Relaxed surfaces of Ti3Mo2Tc2 (Cmcm)

Miller indices refer to the conventional cell with roughly a = 3.1 Å, b = 30.9 Å, c = 4.4 Å. A slab's termination, or an adsorbate's site, needn't be the most stable one. Unless it was free, the lattice is the bulk crystal's, which may come from another functional.

A (010) slab (4 Mo, 4 Tc and 6 Ti atoms), relaxed in r2SCAN with the first 6 atoms held:
14
Lattice="3.1152 0 0 0 4.4574 0 0 0 27.8614" pbc="T T F"
Mo 0 3.343 11.799
Ti 1.558 1.114 11.916
Tc 0 1.114 14.034
Ti 1.558 3.343 14.081
Ti 1.558 1.114 16.197
Tc 0 3.343 16.204
Mo 1.558 1.114 7.469
Ti 0 3.343 7.47
Mo 0 1.114 9.566
Mo 1.558 3.343 9.682
Tc 0 1.114 18.379
Ti 1.558 3.343 18.351
Ti 1.558 1.114 20.406
Tc 0 3.343 20.494

A (001) slab (12 Mo, 12 Tc and 18 Ti atoms), relaxed in r2SCAN:
42
Lattice="3.1152 0 0 -1.5576 15.2797 0 0 0 25.8436" pbc="T T F"
Mo 1.558 7.784 7.345
Mo 0 9.734 7.308
Tc 1.558 3.266 7.428
Ti 0 5.277 7.362
Tc 0 14.204 7.437
Ti 0 1.067 7.536
Ti 1.558 12.149 7.474
Mo 1.558 5.48 9.526
Mo 0 7.616 9.509
Tc 1.558 1.082 9.607
Ti 0 3.226 9.63
Ti 1.558 9.893 9.551
Tc 0 12.025 9.575
Ti 1.558 14.197 9.657
Ti 0 1.092 11.849
Tc 1.558 3.269 11.82
Ti 0 5.396 11.792
Mo 1.558 7.694 11.795
Mo 0 9.773 11.806
Ti 1.558 12.045 11.827
Tc 0 14.196 11.815
Tc 1.558 1.084 14.029
Ti 0 3.235 14.016
Mo 1.558 5.507 14.038
Mo 0 7.585 14.049
Tc 0 12.011 14.024
Ti 1.558 14.188 13.994
Ti 1.558 9.884 14.052
Ti 0 1.083 16.187
Ti 1.558 12.054 16.213
Tc 0 14.198 16.237
Tc 1.558 3.255 16.269
Ti 0 5.387 16.292
Mo 1.558 7.664 16.335
Mo 0 9.8 16.318
Ti 1.558 14.213 18.308
Tc 1.558 1.076 18.407
Ti 0 3.131 18.37
Tc 0 12.013 18.415
Mo 1.558 5.545 18.535
Mo 0 7.495 18.498
Ti 1.558 10.003 18.482

A (171) slab (20 Mo, 20 Tc and 30 Ti atoms), relaxed in r2SCAN:
70
Lattice="5.4381 0 0 0.8077 17.7014 0 0 0 23.6176" pbc="T T F"
Mo 5.26 2.004 7.361
Ti 2.594 2.162 7.445
Tc 3.503 4.57 7.438
Ti 4.26 14.592 7.396
Mo 1.612 14.768 7.403
Mo 2.459 17.141 7.397
Mo 5.219 17.326 7.441
Ti 0.783 4.649 7.522
Tc 1.662 7.079 7.471
Tc 5.269 9.58 7.469
Ti 0.696 12.01 7.506
Tc 3.439 12.128 7.46
Ti 4.371 7.088 7.558
Ti 2.542 9.575 7.559
Mo 3.522 0.753 9.545
Mo 6.139 15.881 9.54
Ti 0.787 0.834 9.602
Tc 1.692 3.314 9.575
Ti 4.405 3.339 9.625
Tc 5.302 5.827 9.61
Tc 3.47 8.319 9.62
Tc 1.634 10.832 9.611
Ti 4.356 10.804 9.633
Ti 2.535 13.328 9.564
Mo 5.243 13.41 9.606
Mo 3.409 15.971 9.595
Ti 2.583 5.819 9.653
Ti 0.75 8.322 9.662
Tc 5.343 2.032 11.785
Ti 2.617 2.069 11.799
Ti 0.786 4.547 11.795
Tc 3.507 4.552 11.802
Tc 1.677 7.05 11.816
Ti 4.399 7.055 11.823
Ti 2.568 9.533 11.818
Tc 5.28 9.571 11.833
Ti 0.742 12.047 11.791
Mo 4.361 14.599 11.775
Mo 1.631 14.705 11.842
Mo 2.542 17.157 11.755
Ti 5.25 17.257 11.827
Mo 3.45 12.147 11.863
Ti 0.829 0.798 13.985
Tc 3.551 0.771 14.007
Tc 1.714 3.284 13.998
Ti 4.434 3.28 13.956
Ti 2.602 5.784 13.964
Tc 5.321 5.775 14.007
Ti 0.779 8.263 13.992
Tc 3.493 8.289 14.043
Ti 4.397 10.768 14.015
Mo 2.584 13.333 14.023
Mo 0.749 15.894 14.011
Mo 1.663 10.85 14.072
Mo 5.292 13.423 14.078
Ti 3.458 15.976 14.054
Ti 2.642 2.027 16.059
Tc 5.354 2.023 16.149
Ti 0.814 4.514 16.06
Tc 3.522 4.524 16.147
Ti 4.402 6.953 16.096
Ti 5.296 17.294 16.112
Tc 1.681 7.032 16.179
Ti 2.591 9.44 16.173
Mo 0.774 11.978 16.177
Mo 3.533 12.163 16.221
Mo 4.38 14.536 16.215
Ti 1.733 14.712 16.222
Tc 2.553 17.176 16.158
Mo 5.363 9.599 16.256

A (021) slab (12 Mo, 12 Tc and 18 Ti atoms), relaxed in r2SCAN:
42
Lattice="3.1152 0 0 -1.5576 15.9166 0 0 0 27.1856" pbc="T T F"
Ti 0 1.921 7.578
Mo 0 9.02 7.724
Tc 1.558 0.048 8.047
Mo 1.558 7.22 8.146
Ti 1.558 13.901 8.726
Ti 0 4.849 8.814
Tc 0 11.86 9.186
Tc 1.558 2.782 9.424
Ti 1.558 9.852 9.744
Ti 0 0.694 10.213
Mo 0 7.622 10.344
Tc 0 14.536 10.741
Mo 1.558 5.595 10.877
Ti 1.558 12.518 11.359
Ti 0 3.425 11.581
Mo 0 10.353 11.949
Tc 1.558 1.347 12.224
Mo 1.558 8.34 12.506
Ti 1.558 15.173 12.906
Ti 0 6.098 13.09
Tc 0 13.089 13.494
Tc 1.558 4.076 13.692
Ti 1.558 11.067 14.096
Ti 0 1.992 14.28
Mo 0 8.825 14.68
Tc 0 15.818 14.961
Mo 1.558 6.812 15.237
Ti 1.558 13.74 15.604
Ti 0 4.646 15.826
Mo 0 11.57 16.308
Tc 1.558 2.629 16.445
Mo 1.558 9.543 16.841
Ti 0 0.554 16.972
Ti 0 7.313 17.441
Tc 0 14.383 17.762
Tc 1.558 5.305 17.999
Ti 1.558 12.315 18.371
Ti 0 3.264 18.46
Mo 0 9.945 19.04
Tc 1.558 1.2 19.138
Mo 1.558 8.145 19.461
Ti 1.558 15.244 19.608

A (041) slab (12 Mo, 12 Tc and 18 Ti atoms), relaxed in r2SCAN:
42
Lattice="3.1152 0 0 -1.5576 17.6902 0 0 0 25.8742" pbc="T T F"
Ti 0 3.774 7.392
Tc 0 17.156 7.83
Ti 1.558 12.178 8.077
Mo 0 7.027 8.288
Tc 1.558 2.242 8.423
Ti 1.558 15.281 8.661
Mo 0 10.13 8.934
Mo 1.558 5.26 9.13
Ti 0 0.386 9.602
Tc 0 13.21 9.701
Mo 1.558 8.292 9.955
Ti 0 3.352 10.394
Tc 0 16.194 10.603
Ti 1.558 11.335 10.866
Ti 0 6.326 11.205
Tc 1.558 1.529 11.459
Ti 1.558 14.353 11.665
Mo 0 9.37 11.982
Tc 1.558 4.517 12.255
Ti 1.558 17.31 12.534
Mo 0 12.379 12.821
Mo 1.558 7.557 13.053
Ti 0 2.626 13.34
Tc 0 15.42 13.619
Mo 1.558 10.567 13.892
Ti 0 5.584 14.21
Tc 1.558 0.717 14.415
Ti 1.558 13.61 14.67
Ti 0 8.602 15.008
Tc 1.558 3.743 15.271
Ti 1.558 16.584 15.48
Mo 0 11.644 15.92
Tc 1.558 6.726 16.173
Ti 0 1.861 16.272
Mo 0 14.677 16.744
Mo 1.558 9.807 16.941
Ti 0 4.656 17.214
Tc 1.558 0.004 17.451
Mo 1.558 12.909 17.586
Ti 0 7.758 17.797
Tc 1.558 2.78 18.044
Ti 1.558 16.163 18.483

A (151) slab (20 Mo, 20 Tc and 30 Ti atoms), relaxed in r2SCAN:
70
Lattice="5.4381 0 0 -0.9768 16.5595 0 0 0 26.1317" pbc="T T F"
Tc 0.865 15.635 7.584
Ti 3.585 15.652 7.613
Tc 2.72 13.248 7.785
Ti -0.001 13.317 7.825
Mo 4.454 10.728 8.027
Ti 1.788 10.857 8.088
Mo 0.853 8.202 8.373
Mo 3.617 8.381 8.397
Ti 2.663 5.681 8.697
Mo 0.013 5.855 8.677
Tc 1.874 3.26 9.031
Ti 4.573 3.152 9.071
Tc 3.649 0.742 9.347
Ti 0.955 0.717 9.429
Ti 1.75 14.797 9.789
Tc 4.476 14.8 9.752
Tc 0.875 12.294 10.051
Ti 3.587 12.338 10.097
Mo 2.711 9.77 10.349
Ti -0.024 9.86 10.397
Mo 4.53 7.231 10.666
Mo 1.8 7.326 10.708
Ti 0.934 4.708 10.993
Mo 3.64 4.798 11.024
Tc 0.032 2.266 11.338
Ti 2.76 2.23 11.361
Tc 0.888 16.327 11.721
Ti 3.606 16.329 11.754
Ti -0.025 13.822 12.098
Tc 2.691 13.832 12.082
Tc 4.524 11.324 12.409
Ti 1.8 11.366 12.435
Mo 0.922 8.781 12.706
Ti 3.631 8.89 12.777
Mo 2.746 6.254 13.037
Mo 0.015 6.368 13.095
Ti 4.569 3.732 13.355
Mo 1.839 3.841 13.425
Ti 0.961 1.256 13.697
Tc 3.675 1.298 13.723
Tc 4.532 15.35 14.05
Ti 1.81 15.36 14.034
Tc 0.897 12.855 14.41
Ti 3.617 12.853 14.378
Ti 0.001 10.393 14.77
Tc 2.729 10.356 14.793
Mo 4.56 7.824 15.108
Ti 1.828 7.914 15.139
Mo 0.961 5.296 15.423
Mo 3.67 5.391 15.466
Ti 2.786 2.762 15.735
Mo 0.05 2.852 15.783
Ti 4.612 0.284 16.034
Tc 1.886 0.328 16.081
Ti 0.034 14.385 16.343
Tc 2.747 14.382 16.38
Ti 1.806 11.906 16.703
Tc 4.551 11.88 16.784
Tc 0.887 9.362 17.101
Ti 3.627 9.471 17.061
Ti 0.098 6.941 17.434
Mo 2.749 6.767 17.455
Mo 4.582 4.241 17.735
Mo 1.909 4.42 17.758
Ti 0.973 1.766 18.044
Mo 3.746 1.894 18.105
Tc -0.935 15.934 18.346
Ti 1.785 15.865 18.307
Tc 0.919 13.546 18.547
Ti 3.638 13.53 18.518

A (061) slab (16 Mo, 16 Tc and 24 Ti atoms), relaxed in r2SCAN:
56
Lattice="3.1152 0 0 -1.5576 20.3049 0 0 0 27.8568" pbc="T T F"
Ti 1.558 20.186 7.657
Ti 0 3.02 7.803
Ti 0 6.112 7.902
Mo 0 9.373 8.142
Mo 0 12.28 8.282
Tc 0 15.796 8.782
Tc 0 18.717 8.86
Tc 1.558 1.477 9.049
Tc 1.558 4.602 9.178
Mo 1.558 7.774 9.321
Mo 1.558 10.901 9.642
Ti 1.558 14.094 9.816
Ti 1.558 17.141 10.258
Ti 1.558 20.223 10.601
Ti 0 2.984 10.784
Ti 0 6.048 10.934
Ti 0 9.124 11.161
Mo 0 12.312 11.39
Mo 0 15.431 11.69
Tc 0 18.612 11.96
Tc 1.558 1.393 12.199
Tc 1.558 4.472 12.363
Tc 1.558 7.568 12.539
Mo 1.558 10.747 12.755
Mo 1.558 13.864 13.016
Ti 1.558 17.011 13.334
Ti 1.558 20.113 13.627
Ti 0 2.869 13.854
Ti 0 5.937 14.003
Ti 0 8.998 14.23
Ti 0 12.101 14.523
Mo 0 15.248 14.841
Mo 0 18.365 15.102
Tc 1.558 1.239 15.318
Tc 1.558 4.335 15.494
Tc 1.558 7.414 15.658
Tc 1.558 10.5 15.897
Mo 1.558 13.68 16.167
Mo 1.558 16.799 16.467
Ti 1.558 19.988 16.696
Ti 0 2.759 16.923
Ti 0 5.822 17.073
Ti 0 8.888 17.255
Ti 0 11.97 17.599
Ti 0 15.017 18.041
Mo 0 18.211 18.215
Mo 1.558 1.033 18.536
Tc 1.558 4.205 18.679
Tc 1.558 7.33 18.808
Tc 1.558 10.394 18.997
Tc 1.558 13.316 19.074
Mo 1.558 16.832 19.575
Mo 1.558 19.739 19.715
Ti 0 2.694 19.955
Ti 0 5.787 20.053
Ti 0 8.925 20.2

A (131) slab (20 Mo, 20 Tc and 30 Ti atoms), relaxed in r2SCAN:
70
Lattice="5.4381 0 0 2.6768 15.7524 0 0 0 27.4205" pbc="T T F"
Tc 4.527 13.563 7.596
Ti 7.21 13.69 7.623
Mo 6.249 11.176 8.094
Ti 3.588 11.32 8.119
Tc 1.844 2.121 8.627
Ti 4.607 2.078 8.634
Mo 2.64 8.734 8.782
Mo 5.42 8.904 8.794
Tc 6.305 15.489 9.135
Ti 3.603 15.462 9.23
Ti 4.497 6.299 9.418
Mo 1.859 6.468 9.389
Tc 2.651 13.052 9.85
Ti 5.365 13.078 9.895
Tc 3.637 3.952 10.138
Ti 0.946 3.875 10.218
Mo 4.489 10.572 10.527
Ti 7.194 10.669 10.546
Ti 2.709 1.519 10.914
Tc 5.43 1.517 10.893
Mo 6.322 8.117 11.192
Mo 3.59 8.213 11.222
Tc 4.491 14.863 11.614
Ti 7.207 14.858 11.635
Ti 2.734 5.688 11.887
Mo 5.44 5.783 11.905
Tc 6.303 12.428 12.316
Ti 3.583 12.472 12.337
Tc 1.834 3.322 12.641
Ti 4.55 3.277 12.66
Mo 2.694 9.947 12.988
Ti 5.407 10.069 13.04
Ti 0.922 0.891 13.372
Tc 3.637 0.894 13.359
Mo 4.53 7.51 13.684
Mo 1.801 7.621 13.736
Ti 5.408 14.24 14.049
Tc 2.693 14.238 14.062
Ti 0.924 5.063 14.38
Mo 3.637 5.184 14.432
Tc 4.496 11.81 14.78
Ti 7.219 11.854 14.761
Ti 2.747 2.66 15.083
Tc 5.466 2.703 15.105
Mo 6.329 9.348 15.516
Ti 3.596 9.443 15.533
Tc 1.839 0.268 15.806
Ti 4.562 0.274 15.786
Mo 2.741 6.918 16.198
Mo 5.447 7.014 16.228
Ti 3.621 13.612 16.506
Tc 6.338 13.615 16.527
Ti 4.575 4.462 16.875
Mo 1.841 4.56 16.894
Ti 5.385 11.256 17.202
Tc 2.693 11.18 17.283
Ti 0.965 2.053 17.526
Tc 3.68 2.08 17.57
Mo 4.471 8.664 18.031
Ti 1.834 8.833 18.003
Ti 5.404 15.422 18.19
Tc 2.702 15.395 18.285
Mo 6.349 6.227 18.626
Mo 3.691 6.397 18.639
Tc 4.487 13.011 18.793
Ti 7.162 13.054 18.787
Ti 2.742 3.811 19.301
Mo 5.52 3.955 19.326
Ti 4.559 1.442 19.797
Tc 1.803 1.569 19.824

A (170) slab (20 Mo, 20 Tc and 30 Ti atoms), relaxed in r2SCAN:
70
Lattice="4.4574 0 0 0 18.771 0 0 0 26.2275" pbc="T T F"
Mo 1.114 1.265 7.538
Mo 1.114 3.728 7.549
Ti 1.114 17.104 7.48
Ti 1.114 6.579 7.589
Tc 1.114 9.05 7.609
Ti 1.114 11.782 7.622
Tc 1.114 14.461 7.562
Mo 3.343 0.093 8.606
Tc 3.343 5.46 8.613
Tc 3.343 10.812 8.646
Mo 3.343 16.224 8.623
Ti 3.343 2.885 8.732
Ti 3.343 13.464 8.703
Ti 3.343 8.178 8.759
Mo 1.114 1.898 9.898
Tc 1.114 7.246 9.95
Tc 1.114 12.585 9.92
Ti 1.114 15.247 9.86
Mo 1.114 18.023 9.927
Ti 1.114 4.627 9.987
Ti 1.114 9.902 9.962
Mo 3.343 17.04 11.14
Tc 3.343 3.704 11.21
Ti 3.343 6.361 11.235
Tc 3.343 9.011 11.216
Ti 3.343 11.647 11.185
Ti 3.343 1.076 11.284
Mo 3.343 14.423 11.25
Mo 1.114 0.06 12.433
Ti 1.114 13.417 12.437
Ti 1.114 2.836 12.531
Tc 1.114 5.459 12.484
Ti 1.114 8.114 12.488
Tc 1.114 10.784 12.48
Mo 1.114 16.23 12.515
Tc 3.343 1.883 13.748
Ti 3.343 4.553 13.74
Tc 3.343 7.207 13.744
Ti 3.343 9.83 13.697
Mo 3.343 15.208 13.712
Mo 3.343 12.606 13.794
Ti 3.343 18.02 13.79
Ti 1.114 11.59 14.944
Ti 1.114 1.019 15.043
Tc 1.114 3.656 15.011
Ti 1.114 6.306 14.993
Tc 1.114 8.962 15.018
Mo 1.114 17.014 14.977
Mo 1.114 14.397 15.087
Ti 3.343 8.039 16.241
Tc 3.343 0.082 16.308
Ti 3.343 2.765 16.265
Tc 3.343 5.421 16.278
Mo 3.343 10.769 16.33
Mo 3.343 13.414 16.301
Ti 3.343 16.19 16.368
Ti 1.114 4.489 17.469
Ti 1.114 9.781 17.496
Ti 1.114 17.973 17.524
Tc 1.114 1.854 17.582
Tc 1.114 7.206 17.614
Mo 1.114 12.574 17.622
Mo 1.114 15.214 17.604
Ti 3.343 0.885 18.605
Tc 3.343 3.617 18.618
Ti 3.343 6.087 18.638
Mo 3.343 8.939 18.679
Mo 3.343 11.402 18.69
Ti 3.343 14.334 18.748
Tc 3.343 16.977 18.665

A (101) slab (36 Mo, 36 Tc and 54 Ti atoms), relaxed in r2SCAN:
126
Lattice="5.4381 0 0 0 30.5593 0 0 0 24.9137" pbc="T T F"
Mo 4.62 20.848 7.44
Mo 1.901 24.991 7.44
Mo 4.608 7.558 7.493
Mo 1.888 7.721 7.493
Ti 1.909 20.606 7.469
Ti 4.629 25.233 7.469
Ti 4.622 3.112 7.554
Tc 1.982 3.232 7.556
Tc 4.701 12.048 7.556
Ti 1.903 12.168 7.554
Ti 1.945 16.378 7.593
Tc 4.634 16.391 7.577
Tc 1.915 29.448 7.577
Ti 4.664 29.461 7.593
Tc 3.694 1.052 8.644
Ti 0.957 5.362 8.6
Mo 3.653 5.469 8.556
Mo 0.934 9.81 8.556
Ti 3.676 9.918 8.6
Tc 0.975 14.228 8.644
Tc 0.978 18.547 8.624
Mo 3.686 22.852 8.609
Mo 0.967 22.987 8.609
Tc 3.697 27.292 8.624
Ti 1.006 1.056 8.734
Ti 3.725 14.224 8.734
Ti 3.725 18.502 8.705
Ti 1.006 27.337 8.705
Tc 0.039 3.246 9.884
Ti 2.759 3.216 9.919
Mo 2.728 7.598 9.861
Mo 0.009 7.681 9.861
Tc 2.758 12.033 9.884
Ti 0.039 12.063 9.919
Ti 0.044 16.374 9.948
Tc 2.763 16.371 9.916
Ti 0.055 20.675 9.871
Mo 2.781 20.763 9.881
Mo 0.062 25.076 9.881
Ti 2.774 25.164 9.871
Tc 0.044 29.468 9.916
Ti 2.763 29.465 9.948
Tc 1.859 1.074 11.196
Ti 4.581 1.084 11.207
Ti 4.568 5.372 11.176
Mo 1.848 5.5 11.172
Mo 4.568 9.78 11.172
Ti 1.849 9.908 11.176
Ti 1.862 14.196 11.207
Tc 4.578 14.205 11.196
Ti 1.865 18.501 11.207
Tc 4.587 18.547 11.188
Mo 1.864 22.862 11.178
Mo 4.583 22.977 11.178
Tc 1.868 27.292 11.188
Ti 4.584 27.338 11.207
Ti 0.956 3.224 12.457
Tc 3.675 3.265 12.457
Mo 0.956 7.57 12.457
Mo 3.675 7.71 12.457
Tc 0.956 12.015 12.457
Ti 3.675 12.055 12.457
Tc 0.956 16.363 12.457
Ti 3.675 16.367 12.457
Ti 3.675 20.658 12.457
Mo 0.956 20.78 12.457
Mo 3.675 25.059 12.457
Ti 0.956 25.181 12.457
Ti 0.956 29.472 12.457
Tc 3.675 29.476 12.457
Tc 0.052 1.074 13.718
Ti 2.768 1.084 13.706
Ti 2.782 5.372 13.738
Mo 0.063 5.5 13.741
Mo 2.782 9.78 13.741
Ti 0.062 9.908 13.738
Ti 0.049 14.196 13.706
Tc 2.771 14.205 13.718
Ti 0.046 18.501 13.707
Tc 2.762 18.547 13.726
Mo 0.048 22.862 13.736
Mo 2.767 22.977 13.736
Tc 0.043 27.292 13.726
Ti 2.765 27.338 13.707
Tc 1.873 3.246 15.029
Ti 4.591 3.216 14.995
Tc 4.592 12.033 15.029
Ti 1.872 12.063 14.995
Ti 1.868 16.374 14.966
Tc 4.586 16.371 14.998
Ti 1.857 20.675 15.042
Mo 4.568 20.763 15.033
Mo 1.849 25.076 15.033
Ti 4.576 25.164 15.042
Tc 1.867 29.468 14.998
Ti 4.587 29.465 14.966
Mo 4.621 7.598 15.053
Mo 1.902 7.681 15.053
Ti 0.906 1.056 16.179
Ti 3.625 14.224 16.179
Ti 3.625 18.502 16.208
Ti 0.906 27.337 16.208
Tc 3.656 1.052 16.269
Ti 0.954 5.362 16.313
Ti 3.674 9.918 16.313
Tc 0.937 14.228 16.269
Tc 0.933 18.547 16.289
Mo 3.664 22.852 16.305
Mo 0.945 22.987 16.305
Tc 3.652 27.292 16.289
Mo 3.697 5.469 16.358
Mo 0.978 9.81 16.358
Tc 2.716 16.391 17.337
Ti 5.405 16.378 17.321
Tc 5.435 29.448 17.337
Ti 2.686 29.461 17.321
Ti 2.728 3.112 17.359
Tc 5.368 3.232 17.357
Mo 2.742 7.558 17.421
Mo 0.023 7.721 17.421
Tc 2.649 12.048 17.357
Ti 0.008 12.168 17.359
Ti 0.002 20.606 17.444
Ti 2.721 25.233 17.444
Mo 2.729 20.848 17.474
Mo 0.01 24.991 17.474

A (111) slab (20 Mo, 20 Tc and 30 Ti atoms), relaxed in r2SCAN with the first 26 atoms held:
70
Lattice="5.4381 0 0 0.8923 15.3329 0 0 0 27.0616" pbc="T T F"
Tc 0.913 14.108 11.348
Ti 3.632 14.102 11.347
Ti 2.74 3.022 11.702
Tc 5.459 3.068 11.706
Mo 2.74 7.391 12.067
Mo 5.459 7.516 12.078
Tc 2.74 11.84 12.439
Ti 5.459 11.886 12.443
Tc 1.848 0.799 12.798
Ti 4.567 0.806 12.798
Ti 4.567 5.072 13.155
Mo 1.848 5.189 13.165
Mo 4.567 9.506 13.525
Ti 1.848 9.623 13.535
Ti 1.848 13.889 13.892
Tc 4.567 13.896 13.892
Ti 0.956 2.809 14.247
Tc 3.675 2.855 14.251
Mo 0.956 7.179 14.612
Mo 3.675 7.304 14.622
Tc 0.956 11.627 14.984
Ti 3.675 11.674 14.988
Tc 0.063 0.587 15.342
Ti 2.782 0.594 15.343
Ti 2.782 4.86 15.699
Mo 5.502 4.977 15.709
Tc 0.97 12.172 7.582
Ti 3.631 12.283 7.583
Ti 2.798 1.215 7.931
Tc 5.487 1.237 7.914
Ti 2.767 5.479 8.185
Mo 5.479 5.703 8.169
Mo 2.71 9.886 8.422
Ti 5.497 10.045 8.436
Tc 2.732 14.311 8.794
Ti 5.469 14.309 8.887
Tc 1.841 3.299 9.143
Ti 4.584 3.246 9.215
Mo 4.563 7.59 9.509
Mo 1.839 7.73 9.503
Tc 4.522 12.023 9.889
Ti 1.801 12.059 9.931
Tc 3.627 1.019 10.247
Ti 0.904 1.022 10.267
Ti 0.922 5.314 10.58
Mo 3.647 5.406 10.595
Mo 0.934 9.697 10.962
Ti 3.641 9.81 10.958
Mo 2.776 9.296 16.101
Ti 5.488 9.395 16.105
Tc 2.782 13.67 16.442
Ti 5.504 13.663 16.421
Tc 1.887 2.642 16.82
Ti 4.607 2.617 16.796
Mo 4.63 6.988 17.172
Mo 1.908 7.067 17.185
Ti 1.827 11.458 17.46
Tc 4.567 11.387 17.572
Ti 0.931 0.376 17.807
Tc 3.674 0.365 17.898
Ti 0.972 4.658 18.26
Mo 3.713 4.761 18.316
Ti 3.673 9.175 18.624
Mo 0.894 9.068 18.663
Tc 0.92 13.422 18.773
Ti 3.598 13.464 18.768
Ti 2.728 2.333 19.14
Tc 5.404 2.435 19.142
Mo 2.771 6.78 19.529
Mo 5.516 6.943 19.545

A (071) slab (28 Mo, 28 Tc and 42 Ti atoms), relaxed in r2SCAN with the first 56 atoms held:
98
Lattice="3.1152 0 0 0 43.6743 0 0 0 25.6672" pbc="T T F"
Mo 0 24.838 10.449
Ti 0 27.984 10.423
Ti 0 31.091 10.436
Mo 0 2.913 10.539
Mo 0 6.065 10.507
Tc 0 9.221 10.469
Tc 0 12.332 10.478
Tc 0 15.42 10.511
Tc 0 18.53 10.52
Mo 0 21.687 10.482
Ti 0 34.164 10.483
Ti 0 37.262 10.506
Ti 0 40.335 10.553
Ti 0 43.442 10.566
Mo 1.558 1.442 12.042
Mo 1.558 4.594 12.009
Ti 1.558 7.739 11.982
Ti 1.558 10.846 11.995
Ti 1.558 13.919 12.043
Tc 1.558 32.651 12.028
Tc 1.558 35.761 12.038
Ti 1.558 17.017 12.065
Ti 1.558 20.09 12.113
Ti 1.558 23.197 12.125
Mo 1.558 26.343 12.099
Mo 1.558 29.494 12.066
Tc 1.558 38.849 12.07
Tc 1.558 41.96 12.079
Ti 0 31.169 13.542
Mo 0 9.249 13.626
Tc 0 12.406 13.588
Tc 0 15.516 13.597
Tc 0 18.604 13.63
Tc 0 21.715 13.639
Mo 0 24.871 13.601
Mo 0 28.023 13.568
Ti 0 34.276 13.555
Ti 0 37.349 13.602
Ti 0 40.446 13.625
Ti 0 2.952 13.685
Mo 0 6.098 13.658
Ti 0 43.519 13.672
Mo 1.558 7.778 15.128
Ti 1.558 10.924 15.101
Ti 1.558 14.031 15.114
Tc 1.558 35.835 15.147
Tc 1.558 1.47 15.198
Mo 1.558 4.627 15.16
Ti 1.558 17.104 15.162
Ti 1.558 20.201 15.184
Ti 1.558 23.275 15.231
Ti 1.558 26.381 15.244
Mo 1.558 29.527 15.218
Mo 1.558 32.679 15.185
Tc 1.558 38.946 15.157
Tc 1.558 42.034 15.189
Tc 0 6.432 7.401
Tc 0 8.796 7.424
Mo 0 2.849 7.507
Ti 0 37.099 7.542
Ti 0 40.19 7.5
Ti 0 33.938 7.574
Mo 0 43.399 7.554
Ti 1.558 4.567 8.817
Mo 1.558 41.94 8.841
Mo 1.558 1.409 8.883
Tc 1.558 32.57 8.888
Tc 1.558 35.643 8.873
Tc 1.558 38.774 8.858
Ti 1.558 7.643 9.045
Ti 1.558 10.619 8.967
Mo 1.558 26.116 8.978
Ti 1.558 13.774 9.148
Ti 1.558 19.994 9.141
Mo 1.558 23.207 9.121
Ti 1.558 16.905 9.17
Tc 1.558 29.558 9.183
Tc 0 24.808 16.485
Mo 0 31.159 16.546
Ti 0 34.372 16.526
Ti 0 37.46 16.497
Ti 0 40.592 16.519
Ti 0 3.048 16.622
Ti 0 0.073 16.7
Mo 0 28.25 16.689
Mo 0 9.283 16.784
Mo 0 12.425 16.826
Tc 0 15.592 16.809
Tc 0 18.722 16.794
Tc 0 21.796 16.779
Ti 0 6.125 16.85
Mo 1.558 10.967 18.113
Ti 1.558 17.267 18.125
Ti 1.558 20.427 18.094
Tc 1.558 1.896 18.243
Mo 1.558 7.842 18.16
Ti 1.558 14.176 18.167
Tc 1.558 4.259 18.266
